Relaxed surfaces of Bi10Mo3O24 (C2)

Miller indices refer to the conventional cell with roughly a = 23.7 Å, b = 5.6 Å, c = 8.7 Å, beta = 95.6°. A slab's termination, or an adsorbate's site, needn't be the most stable one. Unless it was free, the lattice is the bulk crystal's, which may come from another functional.

A (100) slab with H2O added as an adsorbate (Bi20H2Mo6O49), relaxed in r2SCAN with the first 22 atoms held:
77
Lattice="5.6584 8.7294 0 -5.6584 8.7294 0 0 0 26.0117" pbc="T T F"
O -3.653 6.979 6.119
O 2 6.968 6.118
Bi -5.542 8.82 6.504
Bi 0.114 8.817 6.506
O -4.201 10.32 7.024
O 1.454 10.32 7.026
O -2.034 4.771 7.053
O -2.05 13.49 7.063
O -1.249 10.166 7.375
O 4.408 10.169 7.369
Mo -3.035 6.122 7.515
Mo 2.613 6.117 7.519
Bi -0.063 3.156 7.967
Bi -0.063 11.883 7.967
O -4.953 8.246 8.428
O 0.713 8.241 8.427
O -1.984 7.244 8.474
O 3.668 7.238 8.476
O 1.318 14.192 8.546
O 1.305 5.461 8.55
Bi -3.05 9.605 8.888
Bi 2.608 9.605 8.887
O 1.389 2.615 9.633
O 1.391 11.348 9.628
O -1.334 2.965 9.726
O -1.33 11.681 9.728
Bi -0.087 7.221 10.086
Bi -0.091 15.94 10.075
Bi -2.963 12.718 10.679
Bi 2.696 12.722 10.675
O -1.403 8.763 10.872
O 4.265 8.758 10.862
O -4.275 8.44 11.02
O 1.38 8.458 11.021
Bi -0.435 1.717 11.729
Bi -0.433 10.457 11.72
O -2.436 11.28 12.072
O 3.213 11.275 12.061
O -1.432 5.62 12.25
O -1.414 14.358 12.235
O 0.925 4.297 12.606
O 0.901 12.982 12.648
Bi -2.955 8.033 12.718
Bi 2.727 8.022 12.724
Mo -0.206 5.321 13.483
Mo -0.213 14.051 13.487
O 4.325 9.553 13.63
O -1.296 9.568 13.653
O 0.731 15.52 13.744
O 0.731 6.788 13.783
O -4.082 9.442 13.856
O 1.579 9.423 13.885
Bi 2.789 11.168 14.52
Bi -2.888 11.166 14.55
O -1.894 6.669 14.733
O 3.712 6.721 14.703
O -0.74 4.2 14.841
O -0.846 12.976 14.85
Bi -0.045 0.262 15.424
Bi -0.019 8.998 15.376
O 1.68 13.5 15.777
O 1.796 4.726 15.951
O 1.145 10.746 16.043
O 1.168 1.963 16.074
O 4.186 10.632 16.141
Mo -2.828 6.112 16.167
Mo 2.817 6.205 16.186
O -1.482 10.642 16.178
O 1.835 7.541 16.692
Bi -0.112 3.462 16.805
O -3.703 7.479 16.798
Bi -0.141 12.226 16.759
O -1.712 5.512 17.36
O -1.642 14.598 17.412
H -5.021 8.031 18.034
O 5.41 8.426 18.112
H 4.82 7.656 18.155

A (100) slab with H2O added as an adsorbate (Bi20H2Mo6O49), relaxed in r2SCAN with the first 22 atoms held:
77
Lattice="5.6584 8.7294 0 -5.6584 8.7294 0 0 0 26.0117" pbc="T T F"
O -1.746 5.771 6.119
O -1.747 14.503 6.118
Bi -0.072 3.616 6.852
Bi -0.072 12.345 6.853
O -3.701 7.704 6.997
O 1.958 7.708 6.999
O 1.205 2.066 7.405
Mo -2.821 6.25 7.395
Mo 2.837 6.252 7.394
O -1.442 10.782 7.38
O 1.204 10.796 7.405
O 4.216 10.782 7.38
O 1.732 4.85 7.706
O 1.734 13.576 7.708
Bi 0.009 0.401 8.126
Bi 0.009 9.131 8.126
O -1.784 6.583 8.821
O 3.874 6.582 8.821
O -0.611 4.071 9.056
Bi -2.829 11.265 9.06
Bi 2.829 11.265 9.06
O -0.611 12.8 9.056
O 0.796 6.847 9.622
O 0.797 15.583 9.624
O -4.124 9.569 9.691
O 1.541 9.567 9.689
O -1.35 9.642 9.895
O 4.312 9.646 9.891
Mo -0.144 5.457 10.169
Mo -0.134 14.183 10.166
Bi -3.052 8.066 10.826
Bi 2.611 8.067 10.821
O 1.012 4.625 11.22
O 1.029 13.357 11.211
O -1.347 5.926 11.381
O -1.343 14.637 11.376
O -2.451 11.436 11.477
O 3.247 11.471 11.471
Bi -0.499 1.71 11.813
Bi -0.517 10.437 11.833
O -4.651 8.444 12.278
O 1.01 8.454 12.262
O 3.99 8.844 12.634
O -1.658 8.823 12.661
Bi -2.875 12.916 12.877
Bi 2.79 12.92 12.889
Bi -0.22 7.382 13.513
Bi -0.258 16.107 13.504
O -1.403 2.893 13.97
O 1.422 2.995 14.044
O -1.447 11.596 13.966
O 1.437 11.688 14.003
O 2.007 6.502 14.319
O -3.754 6.477 14.354
Bi -3.039 10.071 14.919
Bi 2.607 10.061 14.922
O -5.49 8.736 15.03
O 0.245 8.764 15.012
Bi -0.156 3.468 15.644
Bi -0.148 12.2 15.667
Mo -3.236 6.421 16.06
Mo 2.371 6.456 16.071
O -2.302 4.958 16.206
O -2.253 7.889 16.411
O -2.373 13.718 16.355
O 1.194 1.926 16.54
O 3.315 7.926 16.51
O -1.5 10.663 16.46
O 1.205 10.677 16.524
O 4.155 10.679 16.484
O 0.864 6.445 16.948
Bi -0.208 9.069 17.02
Bi 5.424 9.076 17.03
O 1.001 15.117 17.091
H -1.295 13.207 18.08
H 0.122 13.787 18.098
O -0.373 12.958 18.238

A (100) slab with NH3 added as an adsorbate (Bi20H3Mo6NO48), relaxed in r2SCAN with the first 22 atoms held:
78
Lattice="5.6584 8.7294 0 -5.6584 8.7294 0 0 0 26.0117" pbc="T T F"
O -1.746 5.771 6.119
O -1.747 14.503 6.118
Bi -0.072 3.616 6.852
Bi -0.072 12.345 6.853
O -3.701 7.704 6.997
O 1.958 7.708 6.999
O 1.205 2.066 7.405
Mo -2.821 6.25 7.395
Mo 2.837 6.252 7.394
O -1.442 10.782 7.38
O 1.204 10.796 7.405
O 4.216 10.782 7.38
O 1.732 4.85 7.706
O 1.734 13.576 7.708
Bi 0.009 0.401 8.126
Bi 0.009 9.131 8.126
O -1.784 6.583 8.821
O 3.874 6.582 8.821
O -0.611 4.071 9.056
Bi -2.829 11.265 9.06
Bi 2.829 11.265 9.06
O -0.611 12.8 9.056
O 0.781 6.854 9.693
O 1.575 9.549 9.655
O -4.131 9.566 9.701
O 0.806 15.627 9.742
O -1.328 9.671 9.893
O 4.345 9.68 9.888
Mo -0.192 5.457 10.186
Mo -0.108 14.158 10.183
Bi -3.03 8.101 10.839
Bi 2.644 8.054 10.795
O 0.932 4.561 11.195
O 1.059 13.317 11.18
O -1.406 5.904 11.404
O -1.359 14.54 11.377
O -2.451 11.364 11.539
O 3.292 11.405 11.558
Bi -0.449 1.698 11.806
Bi -0.446 10.55 11.813
O 1.193 8.489 12.302
O -4.377 8.469 12.503
O 4.155 8.758 12.603
O -1.453 8.922 12.813
Bi -2.869 12.947 12.869
Bi 2.89 12.814 13.025
Bi -0.103 7.416 13.507
Bi -0.213 15.968 13.459
O -0.993 12.207 13.599
O -1.167 3.023 14.016
O 1.599 11.474 14.129
O 1.696 2.944 14.253
O 3.227 6.374 14.501
Bi -3.235 9.717 14.759
O 1.522 14.436 14.957
O 0.782 8.423 15.112
Bi 2.689 9.796 15.138
O 0.118 17.15 15.172
O -1.891 7.505 15.539
Bi -0.005 12.171 15.476
O -1.32 10.387 15.742
Bi -0.041 3.364 15.832
Mo -2.983 6.229 16.219
Mo 2.859 6.288 16.254
O 1.21 5.771 16.503
O -2.021 4.831 16.645
O -4.263 10.311 16.644
O 1.282 10.514 16.646
O 4.322 10.531 16.612
O 3.181 7.935 16.928
Bi -0.206 9.032 16.914
O -1.707 13.851 16.958
Bi 5.532 8.88 17.196
O -3.834 6.92 17.572
H -2.584 10.626 18.078
H -1.472 11.754 18.398
N -1.683 10.769 18.539
H -1.813 10.634 19.535

A (100) slab with NH3 added as an adsorbate (Bi20H3Mo6NO48), relaxed in r2SCAN with the first 22 atoms held:
78
Lattice="5.6584 8.7294 0 -5.6584 8.7294 0 0 0 26.0117" pbc="T T F"
O -1.746 5.771 6.119
O -1.747 14.503 6.118
Bi -0.072 3.616 6.852
Bi -0.072 12.345 6.853
O -3.701 7.704 6.997
O 1.958 7.708 6.999
O 1.205 2.066 7.405
Mo -2.821 6.25 7.395
Mo 2.837 6.252 7.394
O -1.442 10.782 7.38
O 1.204 10.796 7.405
O 4.216 10.782 7.38
O 1.732 4.85 7.706
O 1.734 13.576 7.708
Bi 0.009 0.401 8.126
Bi 0.009 9.131 8.126
O -1.784 6.583 8.821
O 3.874 6.582 8.821
O -0.611 4.071 9.056
Bi -2.829 11.265 9.06
Bi 2.829 11.265 9.06
O -0.611 12.8 9.056
O -4.178 9.593 9.72
O 1.499 9.581 9.726
O 0.759 15.562 9.676
O 0.721 6.861 9.838
O -1.402 9.646 9.826
O 4.262 9.597 9.892
Mo -0.203 5.411 10.24
Mo -0.174 14.17 10.205
Bi -2.967 8.08 10.789
Bi 2.702 8.166 10.875
O 0.891 4.567 11.339
O 0.96 13.342 11.296
O -1.519 5.815 11.362
O 3.298 11.446 11.44
O -1.409 14.648 11.382
O -2.404 11.463 11.48
Bi -0.39 1.762 11.811
Bi -0.449 10.489 11.778
O -4.427 8.477 12.421
O -1.451 8.726 12.431
O 1.31 8.802 12.65
O 4.171 8.829 12.606
Bi 2.814 12.848 12.903
Bi -2.811 12.799 13.035
Bi -0.025 7.275 13.292
Bi -0.085 16.02 13.469
O -1.293 2.798 13.843
O -1.265 11.398 13.846
O 1.46 2.777 13.998
O 1.576 11.496 14.034
O -3.752 6.321 14.427
O 2.028 6.829 14.511
Bi 2.705 9.723 14.637
Bi -3.205 9.738 14.939
O -0.901 7.785 15.092
O -5.398 8.588 15.099
O -2.224 13.485 15.544
Bi -0.151 3.366 15.598
Bi -0.124 11.747 15.602
O 0.973 9.854 16.033
Mo 2.631 6.256 16.114
Mo -3.408 6.235 16.193
O -2.196 5.003 16.407
O 4.147 10.573 16.396
O 1.189 1.866 16.516
O -1.592 10.343 16.458
O 3.555 7.759 16.554
O -2.945 7.846 16.884
Bi -0.521 8.561 16.938
O 1.159 6.051 17.018
O 0.776 14.485 16.991
Bi 5.4 9.026 17.081
H -0.952 14.221 17.939
N -1.959 14.189 18.107
H -2.237 13.222 18.236
H 3.486 5.964 18.958

A (100) slab with NH3 added as an adsorbate (Bi20H3Mo6NO48), relaxed in r2SCAN with the first 22 atoms held:
78
Lattice="5.6584 8.7294 0 -5.6584 8.7294 0 0 0 26.0117" pbc="T T F"
O -3.653 6.979 6.119
O 2 6.968 6.118
Bi -5.542 8.82 6.504
Bi 0.114 8.817 6.506
O -4.201 10.32 7.024
O 1.454 10.32 7.026
O -2.034 4.771 7.053
O -2.05 13.49 7.063
O -1.249 10.166 7.375
O 4.408 10.169 7.369
Mo -3.035 6.122 7.515
Mo 2.613 6.117 7.519
Bi -0.063 3.156 7.967
Bi -0.063 11.883 7.967
O -4.953 8.246 8.428
O 0.713 8.241 8.427
O -1.984 7.244 8.474
O 3.668 7.238 8.476
O 1.318 14.192 8.546
O 1.305 5.461 8.55
Bi -3.05 9.605 8.888
Bi 2.608 9.605 8.887
O 1.392 2.619 9.63
O 1.388 11.346 9.633
O -1.335 2.958 9.725
O -1.327 11.687 9.733
Bi -0.09 7.218 10.083
Bi -0.09 15.942 10.079
Bi -2.967 12.72 10.678
Bi 2.699 12.718 10.682
O -1.395 8.77 10.865
O 4.259 8.757 10.86
O -4.271 8.433 11.014
O 1.377 8.454 11.03
Bi -0.442 1.719 11.721
Bi -0.427 10.464 11.708
O -2.439 11.271 12.061
O 3.211 11.268 12.068
O -1.405 5.632 12.233
O -1.427 14.36 12.26
O 0.937 4.282 12.627
O 0.912 13.006 12.62
Bi -2.938 8.023 12.717
Bi 2.701 8.018 12.732
Mo -0.201 5.318 13.484
Mo -0.201 14.052 13.485
O 4.353 9.546 13.627
O -1.295 9.584 13.659
O 0.715 6.812 13.781
O 0.724 15.534 13.752
O -4.079 9.43 13.853
O 1.582 9.414 13.907
Bi -2.885 11.177 14.517
Bi 2.783 11.174 14.572
O -1.947 6.759 14.728
O -0.869 4.23 14.79
O 3.714 6.727 14.765
O -0.835 12.96 14.829
Bi -0.044 0.272 15.365
Bi -0.034 8.997 15.381
O 1.612 4.776 15.73
O 1.682 13.492 15.766
O 1.115 2.013 15.993
O 1.121 10.74 16.053
Mo -2.896 6.181 16.15
Mo 2.72 6.154 16.152
O 4.163 10.602 16.173
O -1.525 10.679 16.217
O -3.85 7.511 16.732
O 1.794 7.498 16.739
Bi -0.118 3.513 16.797
Bi -0.138 12.255 16.761
O -1.777 5.678 17.378
O -1.879 14.285 17.407
H -3.154 11.18 17.96
N 2.025 3.152 18.522
H -3.051 12.716 18.539
H -3.71 11.532 19.47

A (100) slab with NH3 added as an adsorbate (Bi20H3Mo6NO48), relaxed in r2SCAN with the first 22 atoms held:
78
Lattice="5.6584 8.7294 0 -5.6584 8.7294 0 0 0 26.0117" pbc="T T F"
O -1.746 5.771 6.119
O -1.747 14.503 6.118
Bi -0.072 3.616 6.852
Bi -0.072 12.345 6.853
O -3.701 7.704 6.997
O 1.958 7.708 6.999
O 1.205 2.066 7.405
Mo -2.821 6.25 7.395
Mo 2.837 6.252 7.394
O -1.442 10.782 7.38
O 1.204 10.796 7.405
O 4.216 10.782 7.38
O 1.732 4.85 7.706
O 1.734 13.576 7.708
Bi 0.009 0.401 8.126
Bi 0.009 9.131 8.126
O -1.784 6.583 8.821
O 3.874 6.582 8.821
O -0.611 4.071 9.056
Bi -2.829 11.265 9.06
Bi 2.829 11.265 9.06
O -0.611 12.8 9.056
O 0.803 6.85 9.63
O 0.801 15.576 9.609
O -4.114 9.566 9.685
O 1.539 9.565 9.689
O -1.344 9.647 9.891
O 4.316 9.643 9.899
Mo -0.133 5.45 10.168
Mo -0.137 14.189 10.165
Bi -3.043 8.063 10.811
Bi 2.6 8.061 10.829
O 1.023 4.615 11.212
O 1.022 13.36 11.212
O -1.342 5.906 11.378
O -1.333 14.666 11.382
O 3.212 11.433 11.484
O -2.412 11.472 11.468
Bi -0.514 1.698 11.836
Bi -0.505 10.446 11.818
O -4.662 8.443 12.234
O 1.004 8.436 12.281
O -1.68 8.851 12.63
O 4 8.814 12.673
Bi -2.885 12.912 12.894
Bi 2.789 12.911 12.888
Bi -0.276 7.383 13.509
Bi -0.214 16.103 13.5
O -1.475 2.858 13.999
O 1.438 2.94 14.001
O -1.409 11.622 13.971
O 1.408 11.731 14.042
O -3.601 6.542 14.293
O 1.861 6.438 14.372
Bi -3.052 10.067 14.923
Bi 2.628 10.083 14.909
O -5.385 8.77 14.984
O 0.151 8.759 15.02
Bi -0.16 12.199 15.642
Bi -0.162 3.476 15.731
Mo -3.243 6.433 16.04
Mo 2.412 6.423 16.07
O -2.321 4.961 16.267
O 3.475 7.853 16.341
O -2.381 13.653 16.27
O -2.319 7.894 16.539
O 4.169 10.629 16.483
O -1.502 10.687 16.496
O 1.201 10.672 16.541
O 1.215 1.93 16.554
O 0.9 15.109 16.907
Bi -0.185 0.292 16.985
Bi -0.227 9.08 17.027
O 1.018 6.518 17.131
N -0.275 4.108 18.278
H 0.092 5.057 18.275
H -1.255 4.122 18.53
H 0.246 3.55 18.941
